Relaxed structures: P4/nmm CaHBr(001) on Fd-3m Si(100)

5 cells of CaHBr(001) on 5 of Si(100), with [1-20] along [01-3]; the film is strained by +0.0% and +0.0% in the plane and −0.1% along its normal. The learned potential PET-MAD placed the film on the substrate, for up to three pairs of terminations. DFT then relaxed up to 6 Å on each side of the interface, with the rest of the substrate held and the rest of the film rigid, and the same atoms of each slab alone.

The interface (30 Br, 30 Ca, 40 H and 85 Si atoms), relaxed in r2SCAN+rVV10:
185
Lattice="3.8403 7.6806 0 -7.6806 3.8403 0 0 0 60.48" pbc="T T F"
H -1.918 1.659 6.926
H -5.758 5.5 6.926
H -1.918 5.5 6.926
H 1.923 5.5 6.926
H -1.918 9.34 6.926
H -5.766 3.691 8.076
H -1.926 3.691 8.076
H -5.766 7.531 8.076
H -1.926 7.531 8.076
H 1.915 7.531 8.076
Si -1.921 2.223 8.3
Si -5.761 6.063 8.3
Si -1.92 6.063 8.3
Si 1.92 6.063 8.3
Si -1.921 9.904 8.3
Si -0.001 1.895 9.591
Si -3.842 5.736 9.591
Si -0.001 5.736 9.591
Si -3.842 9.576 9.591
Si -0.001 9.576 9.591
Si -3.84 3.818 10.947
Si 0 3.818 10.947
Si -3.84 7.658 10.947
Si 0 7.658 10.947
Si -3.84 11.498 10.947
Si -5.761 3.842 12.303
Si -1.921 3.842 12.303
Si 1.92 3.842 12.303
Si -1.921 7.683 12.303
Si 1.92 7.683 12.303
Si -1.92 1.92 13.658
Si -5.76 5.76 13.658
Si -1.92 5.76 13.658
Si 1.92 5.76 13.658
Si -1.92 9.601 13.658
Si -3.84 1.92 15.016
Si 0 1.92 15.016
Si -3.84 5.76 15.016
Si 0 5.76 15.016
Si -3.84 9.601 15.016
Si 0 0 16.374
Si -3.84 3.84 16.374
Si 0 3.84 16.374
Si -3.84 7.681 16.374
Si 0 7.681 16.374
Si -5.76 3.84 17.731
Si -1.92 3.84 17.731
Si 1.92 3.84 17.731
Si -1.92 7.681 17.731
Si 1.92 7.681 17.731
Si -1.92 1.92 19.089
Si -5.76 5.76 19.089
Si -1.92 5.76 19.089
Si 1.92 5.76 19.089
Si -1.92 9.601 19.089
Si -3.84 1.92 20.447
Si 0 1.92 20.447
Si -3.84 5.76 20.447
Si 0 5.76 20.447
Si -3.84 9.601 20.447
Si 0 0 21.805
Si -3.84 3.84 21.805
Si 0 3.84 21.805
Si -3.84 7.681 21.805
Si 0 7.681 21.805
Si -5.76 3.84 23.162
Si -1.92 3.84 23.162
Si 1.92 3.84 23.162
Si -1.92 7.681 23.162
Si 1.92 7.681 23.162
Si -1.92 1.92 24.52
Si -5.76 5.76 24.52
Si -1.92 5.76 24.52
Si 1.92 5.76 24.52
Si -1.92 9.601 24.52
Si -0.005 1.871 25.85
Si -3.843 2.005 25.861
Si -3.833 5.749 25.932
Si 0.002 5.818 25.881
Si -3.84 9.53 25.878
Si -0.029 3.828 27.147
Si 0.008 7.794 27.217
Si -3.873 11.438 27.208
Si -3.814 3.852 27.342
Si -3.826 7.66 27.332
Si -5.798 3.741 28.639
Si 1.856 3.834 28.622
Si 1.927 7.808 28.594
Si -1.831 3.724 28.67
Si -1.859 7.852 28.67
Si 0.909 1.868 29.454
Si -1.135 5.8 29.51
Si 1.118 5.834 29.509
Si -2.624 9.639 30.02
Si -1.365 1.873 30.105
Br -6.333 5.018 32.543
Br -0.348 9.59 32.477
Br 2.012 6.488 32.606
Br -3.373 7.211 32.573
Br -1.035 4.269 32.664
Ca -1.435 1.532 33.752
Ca -2.976 9.956 33.82
Ca 1.652 3.831 33.938
Ca -3.731 4.593 33.938
Ca -0.678 6.914 33.918
H 0.098 2.656 35.148
H -2.591 3.032 35.146
H 3.566 7.681 35.115
H 0.873 8.08 35.135
H -5.286 3.431 35.153
H 0.493 5.375 35.198
H -2.205 5.756 35.205
H -4.891 6.128 35.198
H -1.826 8.447 35.16
H -4.489 8.823 35.172
Ca -1.048 4.2 36.442
Ca -6.44 4.971 36.447
Ca 2.033 6.536 36.428
Ca -3.353 7.291 36.474
Ca -0.281 9.587 36.452
Br -1.434 1.525 37.756
Br 1.638 3.829 37.756
Br -3.738 4.597 37.756
Br -0.666 6.901 37.756
Br -2.97 9.973 37.756
Br -1.05 4.213 40.425
Br -6.426 4.981 40.425
Br 2.022 6.517 40.425
Br -3.354 7.285 40.425
Br -0.282 9.589 40.425
Ca -1.434 1.525 41.736
Ca 1.638 3.829 41.736
Ca -3.738 4.597 41.736
Ca -0.666 6.901 41.736
Ca -2.97 9.973 41.736
H 0.102 2.677 43.028
H -2.586 3.061 43.028
H -5.274 3.445 43.028
H 0.486 5.365 43.028
H -2.202 5.749 43.028
H -4.89 6.133 43.028
H 3.558 7.669 43.028
H 0.87 8.053 43.028
H -1.818 8.437 43.028
H -4.506 8.821 43.028
Ca -1.05 4.213 44.32
Ca -6.426 4.981 44.32
Ca 2.022 6.517 44.32
Ca -3.354 7.285 44.32
Ca -0.282 9.589 44.32
Br -1.434 1.525 45.63
Br 1.638 3.829 45.63
Br -3.738 4.597 45.63
Br -0.666 6.901 45.63
Br -2.97 9.973 45.63
Br -1.05 4.213 48.3
Br -6.426 4.981 48.3
Br 2.022 6.517 48.3
Br -3.354 7.285 48.3
Br -0.282 9.589 48.3
Ca -1.441 1.526 49.6
Ca 1.631 3.83 49.6
Ca -3.745 4.598 49.6
Ca -0.673 6.903 49.6
Ca -2.977 9.975 49.6
H 0.095 2.677 50.894
H -2.59 3.063 50.894
H -5.281 3.445 50.894
H 0.482 5.367 50.894
H -2.209 5.749 50.894
H -4.894 6.135 50.894
H 3.554 7.671 50.894
H 0.863 8.053 50.894
H -1.822 8.439 50.894
H -4.513 8.821 50.894
Ca -1.054 4.216 52.18
Ca -6.43 4.984 52.18
Ca 2.019 6.52 52.18
Ca -3.358 7.288 52.18
Ca -0.285 9.592 52.18
Br -1.437 1.528 53.538
Br 1.635 3.833 53.538
Br -3.741 4.601 53.538
Br -0.669 6.905 53.538
Br -2.973 9.977 53.538

The strained slab of P4/nmm CaHBr(001) alone (30 Br, 30 Ca and 30 H atoms), relaxed in r2SCAN+rVV10:
90
Lattice="3.8403 7.6806 0 -7.6806 3.8403 0 0 0 34.56" pbc="T T F"
Br -1.052 4.213 6.769
Br -6.428 4.981 6.769
Br 2.02 6.517 6.769
Br -3.356 7.285 6.769
Br -0.284 9.589 6.769
Ca -1.436 1.526 8.124
Ca 1.636 3.83 8.124
Ca -3.741 4.598 8.124
Ca -0.668 6.902 8.124
Ca -2.973 9.974 8.124
H 0.099 2.675 9.411
H -2.589 3.058 9.412
H -5.278 3.443 9.412
H 0.484 5.363 9.412
H -2.205 5.747 9.411
H -4.893 6.131 9.412
H 3.556 7.667 9.412
H 0.867 8.051 9.411
H -1.821 8.435 9.412
H -4.51 8.819 9.411
Ca -1.052 4.211 10.706
Ca -6.428 4.979 10.706
Ca 2.021 6.515 10.706
Ca -3.356 7.283 10.706
Ca -0.284 9.587 10.706
Br -1.434 1.521 12.009
Br 1.638 3.825 12.009
Br -3.738 4.593 12.009
Br -0.666 6.897 12.009
Br -2.97 9.97 12.009
Br -1.05 4.209 14.678
Br -6.426 4.977 14.678
Br 2.022 6.513 14.678
Br -3.354 7.281 14.678
Br -0.282 9.586 14.678
Ca -1.434 1.521 15.989
Ca 1.638 3.825 15.989
Ca -3.738 4.593 15.989
Ca -0.666 6.897 15.989
Ca -2.97 9.97 15.989
H 0.102 2.673 17.281
H -2.586 3.057 17.281
H -5.274 3.441 17.281
H 0.486 5.361 17.281
H -2.202 5.745 17.281
H -4.89 6.129 17.281
H 3.558 7.665 17.281
H 0.87 8.049 17.281
H -1.818 8.434 17.281
H -4.506 8.818 17.281
Ca -1.05 4.209 18.573
Ca -6.426 4.977 18.573
Ca 2.022 6.513 18.573
Ca -3.354 7.281 18.573
Ca -0.282 9.586 18.573
Br -1.434 1.521 19.884
Br 1.638 3.825 19.884
Br -3.738 4.593 19.884
Br -0.666 6.897 19.884
Br -2.97 9.97 19.884
Br -1.05 4.209 22.553
Br -6.426 4.977 22.553
Br 2.022 6.513 22.553
Br -3.354 7.281 22.553
Br -0.282 9.586 22.553
Ca -1.441 1.522 23.853
Ca 1.631 3.827 23.853
Ca -3.745 4.595 23.853
Ca -0.673 6.899 23.853
Ca -2.977 9.971 23.853
H 0.095 2.673 25.147
H -2.59 3.059 25.147
H -5.281 3.441 25.147
H 0.482 5.363 25.147
H -2.209 5.745 25.147
H -4.894 6.131 25.147
H 3.554 7.667 25.147
H 0.863 8.049 25.147
H -1.822 8.435 25.147
H -4.513 8.817 25.147
Ca -1.054 4.212 26.433
Ca -6.43 4.98 26.433
Ca 2.019 6.516 26.433
Ca -3.358 7.284 26.433
Ca -0.286 9.588 26.433
Br -1.437 1.524 27.791
Br 1.635 3.829 27.791
Br -3.741 4.597 27.791
Br -0.669 6.901 27.791
Br -2.973 9.973 27.791
